Relaxed point defects in Mo7N12Hf (Cm)

Each is one defect in a periodic cell, named by the atoms that it adds and removes. Nearby atoms may have rearranged, and its site needn't be the most stable one. Unless it was free, the lattice is the bulk crystal's, which may come from another functional.

One interstitial H atom (HHfMo7N12), relaxed in r2SCAN with the lattice free:
21
Lattice="-2.5115 4.3083 -0.0668 -0.0001 -8.6166 0.0001 1.922 -8.6165 10.5304" pbc="T T T"
Mo -0.145 -5.789 0.05
Mo -0.145 -2.838 0.05
N -1.858 -5.71 1.219
N -1.858 -2.916 1.219
N -1.857 -0.005 1.247
H -2.022 -0.005 2.261
Hf 0.412 -8.622 2.956
N -0.495 -7.195 4.235
N -0.557 -4.313 4.213
N -0.494 -1.431 4.235
Mo -1.417 -8.622 5.386
Mo -1.392 -5.773 5.503
Mo -1.392 -2.854 5.503
N -0.638 -9.978 6.724
N -0.638 -7.265 6.724
N -0.532 -4.313 6.721
Mo 1.015 -12.93 8.15
N 0.158 -11.509 9.255
N 0.092 -8.621 9.303
N 0.158 -5.734 9.255
Mo 1.759 -8.621 10.523
